Relaxed structures from a DFT study of Y in place of Hf at the 180° domain wall on (010) in polar orthorhombic (Pca21) HfO2

They can include metastable forms and reference structures, such as a clean host or a free molecule. Learned potentials proposed many of the starting structures, and made any amorphous part.

The defect with the wall at one place (Hf55O112Y, charge -1), relaxed in r2SCAN+rVV10:
168
Lattice="5.0433 5.2312 0 -5.0433 5.2312 0 -0.0003 0.0004 35.0607" pbc="T T T"
O -1.293 1.371 0.248
O -3.814 6.474 0.248
O 1.229 6.474 0.248
O -1.293 6.602 0.248
Hf 0.012 2.794 1.155
Hf -2.509 5.051 1.155
Hf 2.534 5.051 1.155
Hf 0.012 8.026 1.155
O -3.154 3.28 2.124
O 1.89 3.28 2.124
O -0.632 4.565 2.124
O -0.632 9.796 2.124
O -0.616 1.949 2.897
O -3.137 5.896 2.897
O 1.906 5.896 2.897
O -0.616 7.18 2.897
Hf 0.04 0.175 3.843
Hf 0.04 5.406 3.843
Hf -2.482 7.67 3.843
Hf 2.561 7.67 3.843
O -1.224 3.852 4.794
O -3.745 3.994 4.794
O 1.298 3.994 4.794
O -1.224 9.083 4.794
O 1.3 1.378 5.223
O -1.221 6.468 5.223
O 3.822 6.468 5.223
O 1.3 6.609 5.223
Hf 0.042 2.791 6.165
Hf -2.48 5.055 6.166
Hf 2.563 5.055 6.166
Hf 0.042 8.022 6.165
O -3.133 3.281 7.12
O 1.91 3.282 7.12
O -0.612 4.565 7.12
O -0.612 9.796 7.12
O -0.621 1.951 7.894
O -3.143 5.896 7.894
O 1.9 5.896 7.894
O -0.621 7.182 7.893
Hf 0.025 0.18 8.853
Hf 0.025 5.411 8.854
Hf -2.497 7.667 8.854
Hf 2.546 7.667 8.854
O 1.245 3.861 9.769
O -1.277 3.986 9.769
O 3.766 3.986 9.769
O 1.245 9.092 9.769
O 1.276 1.367 10.225
O -1.246 6.48 10.224
O 3.798 6.48 10.225
O 1.276 6.598 10.224
Hf -0.022 2.796 11.159
Hf -2.544 5.051 11.159
Hf 2.5 5.051 11.159
Hf -0.022 8.027 11.159
O -1.897 3.279 12.102
O 3.147 3.279 12.101
O 0.626 4.567 12.102
O 0.624 9.799 12.101
O 0.623 1.946 12.872
O -1.898 5.902 12.872
O 3.146 5.901 12.872
O 0.624 7.176 12.871
Hf -0.033 0.173 13.847
Hf -0.033 5.405 13.847
Hf -2.554 7.674 13.847
Hf 2.49 7.672 13.847
O 1.224 3.848 14.78
O -1.297 4 14.777
O 3.745 3.999 14.775
O 1.225 9.078 14.774
O -1.283 1.383 15.199
O -3.804 6.464 15.195
O 1.24 6.461 15.196
O -1.283 6.615 15.196
Hf -0.027 2.789 16.173
Hf -2.551 5.059 16.173
Hf 2.495 5.058 16.176
Hf -0.027 8.02 16.174
O -1.871 3.294 17.119
O 3.174 3.293 17.12
O 0.653 4.548 17.129
O 0.642 9.79 17.109
O 0.674 7.152 17.847
O 0.665 1.928 17.854
O -1.85 5.919 17.853
O 3.19 5.911 17.861
Hf -0.005 0.166 18.864
Hf -0.012 5.409 18.862
Hf -2.534 7.676 18.861
Hf 2.521 7.672 18.857
O 1.255 9.078 19.721
O 1.247 3.853 19.791
O -1.275 3.996 19.781
O 3.767 3.992 19.791
O -1.262 1.376 20.218
O -3.778 6.471 20.188
O 1.255 6.483 20.208
O -1.267 6.62 20.201
Hf -0.009 2.796 21.192
Hf -2.523 5.052 21.181
Hf 2.495 5.061 21.189
Hf -0.004 8.036 21.178
O -4.32 4.533 22.017
O 0.626 4.6 22.11
O -1.84 3.304 22.161
O 3.225 3.345 22.183
O 0.728 2.014 22.853
O -1.876 5.92 22.898
O 3.029 5.955 22.882
O 0.601 7.216 22.93
Y -0.034 0.139 23.852
Hf -0.021 5.409 23.869
Hf -2.539 7.676 23.896
Hf 2.485 7.68 23.891
O 1.217 3.875 24.823
O -1.284 4.005 24.842
O 3.704 3.929 24.922
O 1.268 9.023 24.932
O -1.339 1.417 25.305
O 1.214 6.447 25.26
O -3.767 6.544 25.338
O -1.275 6.58 25.264
Hf -0.028 2.787 26.197
Hf -2.557 5.061 26.208
Hf 2.485 5.059 26.207
Hf -0.044 8.003 26.218
O -1.858 3.323 27.232
O 3.171 3.306 27.249
O 0.653 4.544 27.207
O 0.639 9.783 27.215
O -1.886 5.916 27.948
O 0.642 7.162 27.949
O 0.614 1.947 27.966
O 3.148 5.91 27.952
Hf -0.054 0.174 28.893
Hf -0.049 5.401 28.891
Hf -2.579 7.672 28.902
Hf 2.48 7.676 28.892
O 1.218 3.85 29.88
O -1.3 4.003 29.884
O 3.741 4.003 29.887
O 1.221 9.077 29.876
O -1.323 1.387 30.3
O -3.845 6.459 30.304
O 1.199 6.461 30.297
O -1.32 6.615 30.297
Hf -0.053 2.788 31.225
Hf -2.574 5.057 31.224
Hf 2.468 5.06 31.224
Hf -0.052 8.019 31.221
O -1.915 3.287 32.206
O 3.127 3.286 32.206
O 0.607 4.558 32.207
O 0.608 9.787 32.206
O 0.606 1.953 32.977
O -1.915 5.893 32.976
O 3.129 5.893 32.977
O 0.607 7.183 32.975
Hf -0.038 0.179 33.911
Hf -0.039 5.411 33.911
Hf -2.56 7.666 33.911
Hf 2.483 7.665 33.912
O -1.262 3.865 34.853
O -3.783 3.981 34.853
O 1.26 3.981 34.853
O -1.261 9.096 34.853

The defect with the wall at one place (Hf55O112Y, charge -1), relaxed in r2SCAN+rVV10:
168
Lattice="5.0433 5.2312 0 -5.0433 5.2312 0 -0.0003 0.0004 35.0607" pbc="T T T"
O 1.188 1.246 0.215
O 1.188 6.477 0.215
O -1.334 6.595 0.215
O 3.709 6.595 0.215
Hf -0.036 2.793 1.149
Hf -2.558 5.048 1.149
Hf 2.486 5.048 1.15
Hf -0.036 8.024 1.149
O 1.839 3.276 2.091
O -0.683 4.565 2.092
O 4.361 4.566 2.091
O 1.839 8.507 2.091
O -0.681 1.943 2.862
O -3.204 5.899 2.862
O 1.84 5.899 2.862
O -0.682 7.173 2.862
Hf -0.025 0.171 3.838
Hf -0.025 5.403 3.837
Hf -2.547 7.669 3.837
Hf 2.497 7.671 3.837
O -1.282 3.845 4.77
O -3.802 3.997 4.766
O 1.24 3.997 4.767
O -1.282 9.075 4.764
O 1.225 1.381 5.189
O -1.297 6.458 5.186
O 3.746 6.461 5.186
O 1.225 6.613 5.186
Hf -0.03 2.786 6.164
Hf -2.552 5.055 6.167
Hf 2.493 5.056 6.164
Hf -0.031 8.018 6.164
O 1.815 3.291 7.109
O -0.71 4.547 7.119
O 4.344 4.557 7.099
O 1.813 8.521 7.111
O -0.723 1.927 7.845
O 1.792 5.917 7.843
O -0.732 7.15 7.837
O -3.248 5.908 7.852
Hf -2.579 7.67 8.848
Hf -0.053 0.164 8.855
Hf -0.046 5.407 8.853
Hf 2.477 7.674 8.853
O -1.314 9.076 9.712
O -1.305 3.852 9.782
O -3.826 3.99 9.781
O 1.216 3.993 9.772
O 1.203 1.373 10.209
O -1.313 6.481 10.198
O 3.72 6.469 10.179
O 1.209 6.616 10.192
Hf -0.048 2.795 11.184
Hf -2.553 5.059 11.18
Hf 2.466 5.051 11.173
Hf -0.054 8.035 11.169
O 4.264 4.531 12.008
O -0.683 4.599 12.1
O 1.784 3.301 12.152
O 1.763 8.572 12.171
O -0.786 2.014 12.845
O 1.819 5.917 12.891
O -3.086 5.951 12.875
O -0.657 7.216 12.922
Y -0.026 0.137 13.843
Hf -0.038 5.408 13.861
Hf -2.544 7.677 13.883
Hf 2.48 7.675 13.888
O -1.278 3.874 14.814
O 1.223 4.002 14.833
O -3.765 3.927 14.912
O -1.329 9.022 14.924
O 1.278 1.415 15.296
O -1.275 6.446 15.251
O 3.706 6.543 15.329
O 1.214 6.579 15.255
Hf -0.033 2.786 16.189
Hf -2.546 5.058 16.199
Hf 2.496 5.06 16.199
Hf -0.018 8.003 16.209
O 1.797 3.322 17.224
O -0.715 4.544 17.198
O 4.344 4.552 17.206
O 1.81 8.537 17.241
O -3.208 5.909 17.944
O 1.826 5.914 17.939
O -0.702 7.162 17.94
O -0.674 1.947 17.958
Hf -0.007 0.174 18.885
Hf -0.012 5.4 18.883
Hf -2.541 7.675 18.884
Hf 2.517 7.671 18.894
O -1.279 3.85 19.872
O -3.802 4.002 19.879
O 1.239 4.002 19.876
O -1.282 9.077 19.867
O 1.261 1.386 20.292
O -1.261 6.461 20.289
O 3.783 6.458 20.296
O 1.258 6.613 20.288
Hf -0.008 2.788 21.216
Hf -2.53 5.059 21.216
Hf 2.513 5.056 21.215
Hf -0.01 8.018 21.212
O 1.854 3.285 22.198
O -0.668 4.557 22.198
O 4.374 4.555 22.198
O 1.855 8.516 22.197
O -0.667 1.952 22.968
O -3.19 5.892 22.968
O 1.854 5.891 22.967
O -0.668 7.182 22.966
Hf -0.022 0.178 23.903
Hf -0.022 5.41 23.903
Hf -2.543 7.664 23.903
Hf 2.5 7.665 23.903
O 1.201 3.863 24.844
O -1.321 3.979 24.844
O 3.722 3.979 24.845
O 1.201 9.095 24.844
O 1.232 1.369 25.301
O -1.29 6.473 25.3
O 3.754 6.473 25.3
O 1.232 6.601 25.3
Hf -0.072 2.793 26.207
Hf -2.594 5.049 26.207
Hf 2.449 5.049 26.207
Hf -0.072 8.024 26.207
O -1.95 3.279 27.175
O 3.094 3.279 27.175
O 0.572 4.564 27.175
O 0.572 9.795 27.175
O 0.556 1.948 27.949
O -1.966 5.894 27.949
O 3.078 5.894 27.949
O 0.556 7.179 27.948
Hf -0.099 0.174 28.895
Hf -0.099 5.405 28.895
Hf -2.621 7.669 28.895
Hf 2.423 7.669 28.895
O 1.165 3.851 29.845
O -1.357 3.991 29.845
O 3.687 3.992 29.845
O 1.165 9.082 29.845
O 1.163 1.235 30.275
O 1.163 6.466 30.275
O -1.359 6.607 30.275
O 3.684 6.607 30.275
Hf -0.101 2.789 31.217
Hf -2.622 5.053 31.217
Hf 2.421 5.053 31.217
Hf -0.101 8.02 31.217
O -1.969 3.279 32.171
O 3.074 3.279 32.171
O 0.553 4.563 32.171
O 0.552 9.794 32.171
O 0.562 1.949 32.945
O -1.959 5.893 32.945
O 3.084 5.893 32.945
O 0.562 7.18 32.945
Hf -0.083 0.177 33.905
Hf -0.084 5.409 33.905
Hf -2.605 7.665 33.905
Hf 2.438 7.665 33.905
O -1.303 3.859 34.82
O -3.825 3.984 34.819
O 1.218 3.983 34.82
O -1.303 9.09 34.82

The defect with the wall at one place (Hf55O112Y, charge -1), relaxed in r2SCAN+rVV10:
168
Lattice="5.0433 5.2312 0 -5.0433 5.2312 0 -0.0003 0.0004 35.0607" pbc="T T T"
O -1.28 1.367 0.234
O -3.801 6.475 0.234
O 1.242 6.475 0.234
O -1.28 6.598 0.234
Hf 0.023 2.794 1.154
Hf -2.499 5.048 1.155
Hf 2.545 5.048 1.154
Hf 0.023 8.025 1.154
O -3.142 3.277 2.109
O 1.901 3.277 2.109
O -0.62 4.566 2.109
O -0.62 9.797 2.109
O -0.61 1.945 2.882
O -3.132 5.897 2.882
O 1.912 5.897 2.882
O -0.61 7.176 2.882
Hf 0.046 0.173 3.842
Hf 0.046 5.404 3.842
Hf -2.475 7.67 3.842
Hf 2.568 7.67 3.842
O -1.212 3.85 4.779
O -3.734 3.993 4.779
O 1.309 3.993 4.779
O -1.212 9.081 4.779
O 1.304 1.376 5.209
O -1.218 6.467 5.209
O 3.825 6.467 5.209
O 1.304 6.607 5.208
Hf 0.049 2.79 6.164
Hf -2.472 5.053 6.165
Hf 2.571 5.053 6.165
Hf 0.05 8.021 6.165
O -3.124 3.277 7.105
O 1.918 3.278 7.106
O -0.603 4.565 7.105
O -0.603 9.797 7.105
O -0.619 1.947 7.879
O -3.141 5.896 7.879
O 1.902 5.896 7.878
O -0.62 7.178 7.878
Hf 0.028 0.178 8.853
Hf 0.028 5.409 8.852
Hf -2.493 7.667 8.853
Hf 2.55 7.665 8.853
O 1.246 3.859 9.756
O -1.275 3.986 9.754
O 3.767 3.986 9.752
O 1.247 9.088 9.751
O 1.278 1.365 10.21
O -1.244 6.48 10.21
O 3.799 6.48 10.213
O 1.278 6.594 10.21
Hf -0.018 2.795 11.158
Hf 2.504 5.048 11.16
Hf -2.542 5.05 11.157
Hf -0.018 8.027 11.157
O -1.896 3.274 12.082
O 3.149 3.272 12.084
O 0.628 4.566 12.092
O 0.619 9.807 12.073
O 0.63 1.944 12.861
O -1.884 5.9 12.86
O 3.156 5.892 12.868
O 0.639 7.167 12.853
Hf -0.012 0.168 13.849
Hf -0.02 5.411 13.848
Hf -2.541 7.672 13.847
Hf 2.513 7.668 13.843
O 1.254 9.085 14.699
O 1.244 3.86 14.769
O -1.277 3.987 14.76
O 3.765 3.983 14.769
O -1.265 1.369 15.207
O -3.781 6.475 15.177
O 1.252 6.487 15.195
O -1.27 6.613 15.189
Hf -0.012 2.795 16.174
Hf -2.526 5.049 16.163
Hf 2.492 5.059 16.172
Hf -0.007 8.036 16.16
O -4.327 4.535 16.995
O -1.847 3.299 17.14
O 0.619 4.601 17.089
O 3.217 3.34 17.16
O 0.72 2.017 17.84
O -1.883 5.916 17.883
O 3.021 5.949 17.869
O 0.594 7.218 17.915
Y -0.034 0.138 18.835
Hf -0.023 5.408 18.852
Hf -2.541 7.675 18.878
Hf 2.484 7.677 18.874
O 1.218 3.876 19.805
O -1.283 4.002 19.823
O 3.705 3.926 19.903
O 1.269 9.022 19.915
O 1.215 6.447 20.243
O -1.274 6.578 20.246
O -1.337 1.414 20.288
O -3.765 6.543 20.321
Hf -0.027 2.785 21.181
Hf -2.555 5.06 21.19
Hf 2.487 5.059 21.189
Hf -0.042 8.001 21.2
O -1.854 3.323 22.216
O 3.176 3.306 22.234
O 0.658 4.542 22.191
O 0.643 9.781 22.199
O 0.615 1.945 22.948
O -1.884 5.915 22.929
O 3.15 5.909 22.934
O 0.644 7.16 22.93
Hf -0.054 0.172 23.875
Hf -0.048 5.399 23.874
Hf -2.578 7.672 23.885
Hf 2.48 7.675 23.874
O 1.219 3.844 24.869
O -1.299 4.006 24.873
O 3.743 4.006 24.877
O 1.222 9.071 24.865
O -1.322 1.393 25.28
O -3.844 6.45 25.284
O 1.2 6.452 25.276
O -1.319 6.62 25.276
Hf -0.048 2.783 26.211
Hf -2.569 5.059 26.21
Hf 2.473 5.062 26.211
Hf -0.047 8.014 26.207
O -1.883 3.302 27.214
O 3.159 3.302 27.213
O 0.639 4.539 27.214
O 0.64 9.768 27.214
O 0.628 1.932 27.941
O -1.893 5.91 27.94
O 3.151 5.91 27.941
O 0.629 7.162 27.939
Hf -0.051 0.17 28.896
Hf -0.052 5.402 28.896
Hf -2.573 7.672 28.896
Hf 2.47 7.672 28.897
O 1.215 3.844 29.869
O -1.307 3.999 29.868
O 3.737 3.999 29.869
O 1.215 9.074 29.869
O -1.318 1.383 30.287
O -3.84 6.459 30.287
O 1.203 6.459 30.287
O -1.318 6.614 30.287
Hf -0.052 2.787 31.224
Hf -2.574 5.056 31.224
Hf 2.47 5.055 31.224
Hf -0.052 8.018 31.224
O -1.913 3.284 32.193
O 3.13 3.284 32.193
O 0.608 4.559 32.193
O 0.608 9.789 32.193
O 0.616 1.949 32.962
O -1.905 5.893 32.962
O 3.138 5.893 32.962
O 0.616 7.181 32.962
Hf -0.029 0.178 33.912
Hf -0.029 5.409 33.912
Hf -2.551 7.664 33.911
Hf 2.492 7.664 33.911
O -1.25 3.861 34.839
O -3.771 3.981 34.839
O 1.272 3.981 34.839
O -1.25 9.092 34.839

The defect with the wall at one place (Hf55O112Y, charge -1), relaxed in r2SCAN+rVV10:
168
Lattice="5.0433 5.2312 0 -5.0433 5.2312 0 -0.0003 0.0004 35.0607" pbc="T T T"
O -1.276 1.367 0.234
O -3.797 6.475 0.234
O 1.246 6.475 0.234
O -1.276 6.598 0.234
Hf 0.028 2.793 1.155
Hf -2.494 5.049 1.155
Hf 2.549 5.049 1.155
Hf 0.028 8.025 1.154
O -3.139 3.278 2.112
O 1.904 3.278 2.111
O -0.617 4.564 2.111
O -0.617 9.795 2.112
O -0.605 1.944 2.881
O -3.126 5.898 2.881
O 1.917 5.898 2.881
O -0.605 7.175 2.881
Hf 0.056 0.171 3.842
Hf 0.056 5.403 3.842
Hf -2.466 7.671 3.842
Hf 2.577 7.67 3.842
O -1.202 3.845 4.786
O -3.724 3.997 4.786
O 1.32 3.997 4.786
O -1.202 9.076 4.786
O 1.313 1.382 5.205
O -1.208 6.46 5.205
O 3.835 6.46 5.205
O 1.313 6.613 5.205
Hf 0.057 2.786 6.169
Hf -2.465 5.056 6.169
Hf 2.578 5.056 6.169
Hf 0.057 8.017 6.169
O -3.14 3.293 7.13
O 1.902 3.294 7.13
O -0.619 4.549 7.129
O -0.619 9.78 7.13
O -0.626 1.927 7.862
O -3.148 5.916 7.861
O 1.897 5.916 7.862
O -0.625 7.158 7.862
Hf 0.056 0.17 8.855
Hf 0.057 5.399 8.856
Hf -2.465 7.674 8.856
Hf 2.578 7.673 8.857
O -1.193 3.842 9.785
O -3.718 4 9.781
O 1.328 4 9.787
O -1.195 9.073 9.789
O 1.313 1.38 10.205
O -1.207 6.463 10.206
O 3.835 6.463 10.208
O 1.313 6.607 10.206
Hf 0.063 2.789 11.184
Hf -2.457 5.051 11.181
Hf 2.587 5.051 11.184
Hf 0.067 8.021 11.182
O -3.098 3.264 12.091
O 1.927 3.278 12.112
O -0.591 4.565 12.115
O -0.59 9.794 12.116
O -0.609 1.939 12.886
O -3.134 5.9 12.875
O 1.906 5.894 12.888
O -0.613 7.171 12.88
Hf 0.04 0.172 13.879
Hf 0.032 5.411 13.873
Hf -2.487 7.667 13.867
Hf 2.563 7.662 13.86
O 1.266 9.081 14.695
O 1.256 3.864 14.769
O -1.266 3.981 14.761
O 3.775 3.976 14.767
O 1.287 1.372 15.206
O -1.243 6.486 15.218
O 3.804 6.478 15.237
O 1.282 6.605 15.225
Hf -0.011 2.8 16.177
Hf -2.525 5.037 16.169
Hf 2.49 5.053 16.176
Hf -0.009 8.04 16.161
O -4.365 4.561 16.966
O -1.88 3.282 17.126
O 3.184 3.322 17.145
O 0.587 4.618 17.072
O 0.682 2.039 17.869
O -1.92 5.9 17.904
O 2.983 5.929 17.894
O 0.562 7.237 17.933
Y -0.042 0.14 18.836
Hf -0.033 5.413 18.854
Hf -2.554 7.674 18.883
Hf 2.475 7.672 18.88
O 1.212 3.884 19.805
O -1.289 3.997 19.819
O 3.699 3.922 19.899
O 1.264 9.027 19.912
O 1.208 6.451 20.248
O -1.342 1.411 20.292
O -3.771 6.547 20.326
O -1.28 6.575 20.251
Hf -0.032 2.787 21.18
Hf -2.56 5.06 21.19
Hf 2.482 5.059 21.189
Hf -0.048 8.003 21.2
O -1.862 3.323 22.213
O 3.168 3.306 22.231
O 0.65 4.544 22.19
O 0.635 9.784 22.196
O 0.608 1.948 22.949
O -1.891 5.915 22.93
O 3.143 5.909 22.935
O 0.637 7.163 22.931
Hf -0.058 0.174 23.875
Hf -0.052 5.401 23.874
Hf -2.582 7.672 23.884
Hf 2.476 7.676 23.874
O 1.216 3.846 24.868
O -1.302 4.006 24.872
O 3.74 4.006 24.875
O 1.219 9.073 24.864
O -1.325 1.394 25.28
O -3.847 6.451 25.284
O 1.197 6.453 25.276
O -1.322 6.621 25.276
Hf -0.05 2.784 26.21
Hf -2.571 5.06 26.21
Hf 2.471 5.063 26.21
Hf -0.048 8.015 26.207
O -1.884 3.304 27.213
O 3.158 3.303 27.213
O 0.638 4.539 27.214
O 0.639 9.769 27.213
O 0.627 1.933 27.941
O -1.893 5.911 27.939
O 3.151 5.911 27.94
O 0.629 7.163 27.938
Hf -0.051 0.171 28.896
Hf -0.051 5.403 28.896
Hf -2.573 7.673 28.895
Hf 2.47 7.673 28.896
O 1.216 3.845 29.869
O -1.306 3.999 29.868
O 3.738 3.999 29.868
O 1.216 9.075 29.869
O -1.317 1.384 30.287
O -3.839 6.46 30.287
O 1.205 6.46 30.286
O -1.317 6.615 30.286
Hf -0.05 2.787 31.224
Hf -2.572 5.056 31.224
Hf 2.471 5.056 31.224
Hf -0.051 8.018 31.224
O -1.911 3.285 32.193
O 3.132 3.285 32.193
O 0.611 4.559 32.193
O 0.611 9.79 32.193
O 0.62 1.95 32.962
O -1.902 5.894 32.962
O 3.141 5.894 32.962
O 0.62 7.181 32.962
Hf -0.025 0.178 33.912
Hf -0.025 5.41 33.912
Hf -2.547 7.665 33.911
Hf 2.496 7.665 33.911
O -1.245 3.861 34.839
O -3.767 3.982 34.84
O 1.277 3.982 34.84
O -1.245 9.092 34.84

The defect with the wall at one place (Hf55O112Y, charge -1), relaxed in r2SCAN+rVV10:
168
Lattice="5.0433 5.2312 0 -5.0433 5.2312 0 -0.0003 0.0004 35.0607" pbc="T T T"
O 1.178 1.244 0.23
O 1.178 6.475 0.23
O -1.344 6.598 0.23
O 3.699 6.598 0.23
Hf -0.042 2.793 1.15
Hf -2.564 5.049 1.151
Hf 2.48 5.049 1.151
Hf -0.042 8.024 1.15
O 1.834 3.279 2.107
O -0.688 4.564 2.107
O 4.356 4.564 2.107
O 1.834 8.51 2.107
O -0.677 1.945 2.877
O -3.199 5.898 2.877
O 1.844 5.898 2.877
O -0.677 7.176 2.877
Hf -0.019 0.172 3.837
Hf -0.019 5.403 3.837
Hf -2.541 7.671 3.837
Hf 2.502 7.671 3.837
O -1.278 3.845 4.782
O -3.8 3.998 4.781
O 1.243 3.998 4.782
O -1.278 9.077 4.781
O 1.237 1.384 5.2
O -1.285 6.46 5.2
O 3.758 6.46 5.201
O 1.237 6.615 5.2
Hf -0.021 2.786 6.164
Hf -2.543 5.058 6.164
Hf 2.5 5.058 6.165
Hf -0.021 8.017 6.164
O 1.821 3.296 7.127
O -0.702 4.547 7.127
O 4.343 4.548 7.126
O 1.821 8.527 7.126
O -0.707 1.927 7.856
O -3.231 5.917 7.855
O 1.814 5.917 7.855
O -0.709 7.158 7.855
Hf 2.497 7.676 8.85
Hf -0.025 0.168 8.85
Hf -0.025 5.4 8.85
Hf -2.547 7.674 8.851
O -1.277 3.839 9.79
O -3.798 4.005 9.785
O 1.244 4.005 9.787
O -1.278 9.069 9.784
O 1.229 1.385 10.2
O -1.293 6.455 10.197
O 3.75 6.458 10.196
O 1.229 6.618 10.197
Hf -0.024 2.787 11.181
Hf -2.546 5.056 11.182
Hf 2.5 5.058 11.18
Hf -0.024 8.018 11.18
O 1.821 3.292 12.124
O -0.704 4.548 12.135
O 4.351 4.559 12.115
O 1.819 8.522 12.127
O -0.716 1.926 12.86
O -3.241 5.909 12.867
O 1.798 5.918 12.859
O -0.726 7.15 12.852
Hf -0.045 0.164 13.87
Hf -0.038 5.409 13.868
Hf -2.571 7.67 13.863
Hf 2.484 7.675 13.868
O -1.305 9.078 14.722
O -1.297 3.855 14.794
O -3.816 3.987 14.794
O 1.225 3.992 14.779
O 1.214 1.367 15.227
O -1.303 6.486 15.216
O 3.73 6.476 15.196
O 1.219 6.614 15.209
Hf -0.033 2.797 16.195
Hf 2.481 5.046 16.18
Hf -2.538 5.057 16.193
Hf -0.041 8.038 16.183
O 4.299 4.55 17.002
O 1.824 3.284 17.138
O -0.65 4.611 17.096
O 1.79 8.564 17.177
O -0.748 2.032 17.877
O -3.05 5.941 17.905
O 1.839 5.9 17.91
O -0.633 7.232 17.951
Y -0.001 0.136 18.852
Hf -0.045 5.415 18.875
Hf 2.486 7.645 18.895
Hf -2.542 7.684 18.896
O 1.18 3.88 19.802
O -1.321 3.989 19.815
O 3.685 3.92 19.889
O 1.253 9.016 19.921
O 1.276 1.41 20.324
O -1.288 6.468 20.278
O 1.202 6.546 20.269
O 3.704 6.532 20.331
Hf -0.073 2.789 21.179
Hf -2.594 5.048 21.193
Hf 2.45 5.051 21.192
Hf -0.077 8.004 21.2
O -1.92 3.308 22.204
O 3.112 3.294 22.216
O 0.589 4.555 22.177
O 0.574 9.795 22.181
O -1.955 5.901 22.947
O 0.571 7.173 22.949
O 0.549 1.952 22.954
O 3.072 5.894 22.957
Hf -0.109 0.173 23.875
Hf -0.102 5.401 23.875
Hf -2.631 7.668 23.883
Hf 2.425 7.671 23.878
O 1.166 3.848 24.863
O -1.352 4 24.869
O 3.689 3.999 24.871
O 1.168 9.077 24.859
O 1.146 1.223 25.283
O 1.148 6.456 25.281
O -1.371 6.617 25.279
O 3.67 6.62 25.283
Hf -0.101 2.784 26.208
Hf -2.623 5.059 26.206
Hf 2.42 5.06 26.207
Hf -0.1 8.015 26.204
O -1.941 3.301 27.209
O 3.102 3.3 27.209
O 0.582 4.54 27.21
O 0.582 9.77 27.209
O 0.568 1.933 27.94
O -1.953 5.909 27.939
O 3.091 5.909 27.94
O 0.569 7.164 27.939
Hf -0.109 0.17 28.893
Hf -0.11 5.402 28.893
Hf -2.631 7.672 28.893
Hf 2.412 7.672 28.893
O 1.157 3.844 29.865
O -1.365 3.998 29.864
O 3.679 3.998 29.865
O 1.157 9.075 29.865
O 1.145 1.228 30.284
O 1.145 6.46 30.284
O -1.376 6.613 30.284
O 3.667 6.613 30.284
Hf -0.112 2.787 31.22
Hf -2.633 5.056 31.22
Hf 2.41 5.056 31.22
Hf -0.112 8.018 31.22
O -1.975 3.283 32.189
O 3.069 3.284 32.189
O 0.547 4.559 32.189
O 0.547 9.79 32.189
O 0.553 1.95 32.959
O -1.968 5.893 32.959
O 3.075 5.893 32.959
O 0.553 7.181 32.959
Hf -0.092 0.178 33.907
Hf -0.092 5.409 33.907
Hf -2.614 7.665 33.907
Hf 2.429 7.665 33.907
O -1.314 3.861 34.835
O -3.835 3.982 34.835
O 1.208 3.982 34.835
O -1.314 9.093 34.835
